Relaxed structures from a DFT study of the asymmetric 43.1° grain boundary (3 -15 5)/(13 -9 3) (Σ37) in L12 Al3Sc

They can include metastable forms and reference structures, such as a clean host or a free molecule. Learned potentials proposed many of the starting structures, and made any amorphous part.

A form of the boundary (366 Al and 122 Sc atoms), relaxed in r2SCAN:
488
Lattice="12.923 0 -0.0058 -1.2923 20.7976 -0.0068 -2.7147 5.2523 31.9077" pbc="T T T"
Al 0 0 0
Sc 6.462 0 0
Al -0.646 10.399 0
Al 5.815 10.399 0
Sc 10.342 8.263 0.213
Al 3.864 8.272 0.254
Al 3.229 18.667 0.267
Al 9.708 18.676 0.268
Al 1.93 6.142 0.489
Al 8.393 6.14 0.466
Sc 1.295 16.535 0.54
Al 7.769 16.541 0.53
Al -0.007 4.006 0.74
Sc 6.453 4.018 0.734
Al -0.639 14.416 0.793
Al 5.83 14.416 0.789
Al 4.512 1.885 0.991
Al 10.98 1.886 1.008
Sc 10.35 12.282 1.009
Al 3.875 12.283 1.053
Al 8.408 10.15 1.25
Al 1.933 10.163 1.303
Sc 1.278 20.553 1.282
Al 7.767 20.565 1.264
Al -0.003 8.032 1.512
Sc 6.459 8.028 1.489
Al 5.814 18.43 1.537
Al -0.646 18.429 1.556
Al 4.511 5.902 1.746
Al 10.979 5.888 1.747
Al 3.889 16.304 1.808
Sc 10.348 16.311 1.808
Sc 2.573 3.766 2.009
Al 9.038 3.776 2.011
Al 1.937 14.167 2.093
Al 8.426 14.172 2.08
Al 0.633 1.643 2.276
Al 7.113 1.652 2.256
Sc 6.465 12.052 2.294
Al -0.006 12.033 2.381
Al 11.01 9.927 2.549
Al 3.876 20.329 2.529
Al 4.514 9.912 2.574
Sc 10.339 20.321 2.566
Sc 2.558 7.79 2.817
Al 9.04 7.755 2.755
Al 1.949 18.186 2.805
Al 8.418 18.202 2.8
Al 0.641 5.627 3.038
Al 7.09 5.662 3.03
Al 0.015 16.065 3.099
Sc 6.478 16.082 3.075
Al 5.165 3.525 3.246
Sc 11.609 3.517 3.285
Al 11.054 13.921 3.314
Al 4.535 13.939 3.356
Al 3.187 1.407 3.527
Al 9.063 11.779 3.534
Al 9.696 1.406 3.592
Sc 2.598 11.806 3.623
Al 7.113 9.658 3.772
Sc 6.481 20.093 3.764
Al 0.621 9.687 3.868
Al -0.035 20.087 3.861
Al 5.151 7.5 4.028
Sc 11.658 7.499 4.018
Al 4.554 17.969 4.11
Al 10.994 17.963 4.148
Al 3.231 5.407 4.282
Al 9.69 5.397 4.307
Sc 2.627 15.837 4.35
Al 9.064 15.888 4.361
Al 1.256 3.247 4.596
Sc 7.718 3.288 4.553
Al 7.066 13.725 4.62
Al 0.702 13.676 4.704
Al 5.79 1.164 4.788
Al 5.185 11.589 4.836
Al 12.287 1.192 4.89
Al 9.674 9.39 4.883
Sc 2.527 19.863 5.022
Sc 11.58 11.555 5.098
Al 9.039 19.821 5.132
Al 3.135 9.434 5.213
Sc 7.765 7.302 5.35
Al 1.303 7.247 5.357
Al 0.675 17.733 5.36
Al 7.19 17.76 5.378
Al 5.78 5.172 5.547
Al 9.593 13.554 5.52
Al -0.672 5.056 5.59
Sc 3.88 3.047 5.724
Sc -1.236 15.58 5.662
Al 5.217 15.631 5.662
Al 10.298 3.069 5.882
Al 3.336 13.497 5.996
Al 5.694 9.143 6.096
Sc 7.744 11.29 6.105
Al 7.02 21.706 6.084
Al 0.607 21.769 6.14
Al 1.375 11.297 6.304
Al 5.116 19.633 6.288
Al -0.537 8.962 6.421
Al 10.503 7.052 6.542
Sc -1.26 19.655 6.495
Sc 3.771 7.038 6.643
Al 3.212 17.613 6.691
Al 1.973 4.758 6.763
Al 8.376 4.864 6.831
Al 9.763 17.501 6.751
Al 1.501 15.384 6.908
Sc 7.911 15.331 6.995
Al 9.534 21.532 7.129
Al 5.873 13.339 7.202
Al 3.171 21.521 7.221
Al 6.313 2.932 7.261
Al -0.392 13.349 7.267
Sc 4.168 11.078 7.424
Sc -0.139 2.786 7.497
Al 9.701 9.736 7.46
Al 5.787 17.424 7.588
Sc 0.186 6.481 7.824
Al 6.233 6.603 7.823
Al 9.915 12.612 7.835
Al -0.395 17.253 7.813
Sc 7.764 19.432 7.895
Al 1.415 19.612 8.009
Al -0.793 10.854 8.113
Al 4.346 4.632 8.151
Al 7.098 9.284 8.248
Al 8.718 7.083 8.332
Sc 8.932 2.409 8.421
Al 10.736 4.94 8.365
Al 10.599 15.345 8.429
Al 5.473 21.316 8.366
Sc 1.768 9.254 8.509
Sc 4.126 15.374 8.493
Al 2.279 1.74 8.755
Al 7.489 11.993 8.988
Al 1.438 12.149 8.979
Al 4.52 8.457 9.175
Al 10.355 18.66 9.185
Al 3.783 18.424 9.288
Al 1.429 4.337 9.433
Sc 11.088 8.22 9.391
Al 7.461 4.663 9.453
Sc 0.507 14.874 9.532
Al 6.878 14.727 9.601
Al 9.722 21.394 9.703
Al 10.144 10.938 9.959
Sc 3.15 21.185 10.003
Al 3.697 10.931 10.111
Al 6.412 17.515 10.06
Al -0.03 17.563 10.248
Al 3.878 3.271 10.356
Al 10.48 3.314 10.441
Sc 6.98 7.291 10.412
Al 0.665 7.38 10.363
Sc 9.498 13.695 10.421
Sc -0.543 20.356 10.427
Al 3.045 13.724 10.482
Al 8.935 16.514 10.539
Al 5.833 20.204 10.598
Sc 3.23 6.174 10.693
Al 6.301 10.02 10.675
Al -0.052 10.052 10.67
Al 6.499 2.262 10.827
Al 0.067 2.33 10.866
Al 9.604 6.164 10.851
Al 2.517 16.455 10.852
Al -0.767 12.72 11.095
Sc 5.663 12.706 11.182
Sc 8.392 19.257 11.323
Al 2.517 8.929 11.445
Al 9.013 8.908 11.429
Al 1.867 19.203 11.408
Sc -0.653 5.148 11.488
Al -1.438 15.454 11.546
Al 5.049 15.458 11.529
Al 5.717 5.073 11.627
Al 7.731 22.06 11.668
Al 8.263 11.646 11.938
Al 1.238 22.048 11.856
Sc 1.791 11.692 12.005
Al -1.994 18.266 12.043
Sc 4.429 18.215 12.137
Al -1.357 7.863 12.201
Al 5.01 7.874 12.188
Al 1.914 4.037 12.295
Sc 8.317 4.034 12.285
Al 1.153 14.429 12.407
Al 7.623 14.426 12.378
Al 10.319 21.057 12.508
Sc 10.905 10.637 12.7
Al 3.856 20.982 12.663
Al 4.405 10.634 12.754
Al 7.027 17.19 12.835
Al 1.257 6.776 12.933
Sc 0.539 17.171 12.914
Al 7.715 6.783 12.996
Sc 4.486 2.95 13.13
Al 10.955 3.013 13.096
Al 3.761 13.391 13.198
Al 10.233 13.389 13.165
Sc 7.019 9.55 13.439
Al -0.078 19.974 13.362
Al 6.427 19.958 13.364
Al 0.566 9.558 13.465
Al 3.134 16.136 13.633
Sc 9.593 16.169 13.572
Al 3.795 5.737 13.654
Al 10.294 5.742 13.653
Al 5.789 22.733 13.846
Al 6.366 12.337 13.942
Sc -0.704 22.745 13.874
Al -0.107 12.352 13.957
Al 8.989 18.938 14.109
Sc 3.152 8.518 14.241
Al 9.634 8.519 14.211
Al 2.507 18.921 14.172
Al -0.057 4.704 14.392
Al 6.405 4.683 14.415
Al -0.756 15.107 14.411
Sc 5.728 15.118 14.379
Sc 8.356 21.703 14.63
Al 2.493 11.295 14.745
Al 8.966 11.297 14.699
Al 1.87 21.702 14.675
Al -1.385 17.889 14.896
Al 5.098 17.885 14.898
Sc -0.706 7.46 14.99
Al 5.741 7.462 14.976
Al 2.51 3.659 15.194
Al 8.979 3.656 15.167
Sc 1.851 14.073 15.197
Al 8.324 14.066 15.16
Al -2.008 20.671 15.419
Sc 4.469 20.66 15.42
Al -1.357 10.242 15.491
Al 5.095 10.242 15.485
Al 7.682 16.846 15.644
Al 1.862 6.416 15.74
Sc 8.344 6.421 15.729
Al 1.204 16.841 15.682
Sc 10.912 13.019 15.948
Al 3.805 23.418 15.947
Al 10.266 23.418 15.942
Al 4.451 13.019 15.954
Al 7.712 9.209 16.213
Sc 0.572 19.629 16.166
Al 7.054 19.634 16.155
Al 1.234 9.204 16.252
Al 3.821 15.807 16.41
Al 10.273 15.807 16.404
Sc 4.447 5.389 16.476
Al 10.924 5.379 16.476
Al 0.592 11.984 16.735
Sc 7.065 11.977 16.698
Al -0.063 22.394 16.729
Al 6.406 22.391 16.701
Al 3.175 18.588 16.92
Sc 9.622 18.59 16.905
Al 3.818 8.165 16.998
Al 10.301 8.161 16.999
Al 7.046 4.348 17.22
Al -0.05 14.753 17.196
Al 6.423 14.755 17.15
Sc 0.56 4.346 17.265
Sc 3.188 10.932 17.516
Al 9.672 10.943 17.484
Al 8.972 21.346 17.503
Al 2.511 21.367 17.481
Al 6.409 7.129 17.723
Al -0.718 17.531 17.684
Sc 5.764 17.532 17.654
Al -0.073 7.112 17.787
Al 9.023 13.698 17.938
Al 3.127 3.317 18.049
Sc 9.62 3.305 18.021
Al 2.55 13.713 17.953
Al -1.378 20.308 18.242
Al 5.121 20.312 18.241
Sc -0.677 9.88 18.323
Al 5.782 9.914 18.262
Al 8.35 16.492 18.43
Al 2.489 6.092 18.531
Al 8.994 6.075 18.533
Sc 1.897 16.5 18.456
Al -1.317 12.661 18.73
Al 5.155 12.659 18.697
Al -2.039 23.037 18.799
Sc 4.43 23.1 18.765
Al 1.201 19.267 18.899
Sc 8.377 8.879 18.982
Al 7.659 19.274 18.963
Al 1.889 8.86 19.06
Al 4.511 15.416 19.142
Al 5.06 5.068 19.232
Sc -1.989 15.413 19.195
Al -1.403 4.993 19.388
Al 1.293 11.624 19.517
Al 7.763 11.621 19.488
Sc 0.599 22.015 19.61
Al 7.002 22.013 19.6
Al 3.906 18.176 19.708
Al 10.273 18.187 19.694
Sc 4.487 7.835 19.758
Al 10.91 7.784 19.852
Sc 7.125 14.358 19.89
Al 7.678 4.002 20.039
Al 0.653 14.403 19.957
Al 1.185 3.99 20.227
Al 10.354 10.596 20.349
Al 3.199 20.977 20.268
Al 3.867 10.592 20.366
Al 6.399 17.121 20.45
Sc 9.569 20.902 20.407
Al 7.049 6.847 20.487
Al -0.097 17.142 20.467
Sc 0.524 6.793 20.572
Sc 3.253 13.344 20.713
Al 9.683 13.33 20.8
Al 6.399 9.595 21.044
Al -0.688 19.885 21.044
Al 8.849 23.72 21.03
Al 2.417 23.788 21.068
Al 2.615 16.03 21.221
Al 8.968 15.998 21.225
Sc 5.686 19.875 21.202
Al 3.083 5.846 21.297
Al -0.019 9.536 21.356
Al 5.871 12.326 21.413
Sc 9.459 5.694 21.468
Sc -0.582 12.354 21.474
Al 8.251 18.67 21.532
Sc 1.936 18.759 21.483
Al -1.564 22.736 21.455
Al 5.038 22.778 21.539
Al 8.946 8.486 21.648
Al 2.504 8.535 21.836
Al 5.219 15.119 21.784
Sc 5.766 4.865 21.892
Al -1.228 15.112 21.936
Al -0.806 4.656 22.192
Al 2.038 11.323 22.294
Sc 8.409 11.176 22.363
Al 1.455 21.387 22.442
Sc -2.172 17.829 22.504
Al 7.487 21.713 22.462
Al 5.133 7.626 22.607
Al -1.439 7.39 22.711
Al 4.396 17.592 22.72
Al 7.478 13.901 22.917
Al 1.427 14.057 22.907
Al 6.637 24.31 23.14
Sc 4.79 10.676 23.402
Sc 7.148 16.796 23.386
Al 3.443 4.733 23.529
Al -1.683 10.705 23.466
Al -1.82 21.109 23.53
Sc -0.016 23.641 23.474
Al 1.818 16.766 23.647
Al 0.198 18.967 23.563
Al 4.57 21.418 23.744
Al 9.709 15.196 23.783
Al 7.501 6.438 23.887
Sc 1.152 6.617 24
Al 9.311 8.797 24.082
Al -0.999 13.438 24.06
Al 2.683 19.447 24.072
Sc 8.73 19.569 24.071
Al 3.129 8.626 24.307
Al -0.785 16.314 24.435
Sc 9.055 23.264 24.399
Sc 4.748 14.972 24.471
Al 9.308 12.701 24.628
Al 2.603 23.118 24.634
Al 5.745 4.529 24.674
Al 3.043 12.711 24.693
Al -0.618 4.517 24.766
Sc 1.005 10.719 24.901
Al 7.415 10.665 24.987
Al -0.847 8.549 25.144
Al 0.54 21.186 25.064
Al 6.943 21.292 25.132
Al 5.704 8.437 25.204
Sc 5.145 19.011 25.252
Sc 10.176 6.395 25.4
Al -1.587 18.998 25.353
Al 9.453 17.088 25.474
Al 3.8 6.416 25.607
Al 7.541 14.753 25.592
Al 1.896 4.344 25.811
Al 8.309 4.281 25.755
Sc 1.172 14.76 25.79
Al 3.222 16.906 25.799
Al 5.58 12.552 25.899
Al -1.382 22.981 26.014
Al 3.699 10.419 26.233
Sc 10.152 10.469 26.233
Sc 5.036 23.003 26.171
Al 3.136 20.877 26.348
Al 9.588 20.993 26.305
Al -0.677 12.496 26.375
Al 1.726 8.29 26.518
Al 8.241 8.317 26.535
Sc 1.151 18.748 26.545
Al 7.613 18.803 26.539
Al 5.781 16.616 26.683
Al -0.123 6.229 26.763
Sc -2.664 14.495 26.798
Sc 6.389 6.187 26.873
Al -0.758 16.66 27.012
Al -3.371 24.858 27.005
Al 3.731 14.461 27.059
Al 3.126 24.886 27.107
Al 8.214 12.374 27.191
Al 1.85 12.324 27.275
Sc 1.198 22.762 27.342
Al 7.66 22.803 27.299
Al -0.148 10.162 27.534
Sc 6.288 10.212 27.545
Al 5.685 20.643 27.613
Al -0.774 20.652 27.588
Al -2.078 8.087 27.748
Al 4.362 8.081 27.785
Al 3.765 18.549 27.868
Sc -2.742 18.55 27.877
Al 8.951 5.963 28.034
Al 8.295 16.363 28.027
Sc 2.435 5.957 28.131
Al 1.803 16.392 28.123
Sc 6.318 14.244 28.272
Al -0.78 24.644 28.303
Al -0.147 14.27 28.361
Al 5.729 24.643 28.369
Al 4.381 12.11 28.539
Al -2.138 12.129 28.581
Sc -2.693 22.533 28.61
Al 3.751 22.525 28.649
Sc 2.438 9.968 28.821
Al 8.901 9.985 28.796
Al 1.826 20.388 28.866
Al 8.275 20.422 28.857
Al 0.498 7.847 29.095
Al 6.967 7.864 29.09
Al -0.124 18.295 29.14
Sc 6.358 18.26 29.078
Sc -1.423 5.729 29.329
Al -2.094 16.123 29.346
Al 4.402 16.138 29.321
Al 5.04 5.721 29.366
Al 8.922 14.017 29.515
Sc 2.451 13.998 29.602
Al 1.803 24.398 29.639
Al 8.283 24.406 29.619
Al 0.49 11.878 29.815
Al 6.979 11.882 29.802
Al -0.122 22.274 29.884
Sc 6.343 22.283 29.887
Sc -1.432 9.739 30.087
Al 5.027 9.746 30.087
Al 4.405 20.148 30.149
Al -2.063 20.162 30.148
Al 9.562 7.621 30.34
Al 3.102 7.62 30.358
Sc 2.457 18.022 30.406
Al 8.919 18.017 30.384
Al 1.149 5.485 30.631
Sc 7.638 5.497 30.613
Al 0.508 15.9 30.645
Al 6.983 15.887 30.593
Al 5.041 13.766 30.842
Sc -1.434 13.768 30.886
Al -2.064 24.164 30.887
Al 4.404 24.164 30.904
Al 3.086 11.634 31.106
Al 9.555 11.634 31.102
Sc 2.463 22.032 31.161
Al 8.923 22.044 31.155
Al 1.147 9.509 31.365
Sc 7.621 9.515 31.356
Al 0.523 19.91 31.429
Al 6.986 19.908 31.406
Al -0.792 7.374 31.627
Al 5.687 7.383 31.629
Al 5.052 17.778 31.642
Sc -1.426 17.787 31.682
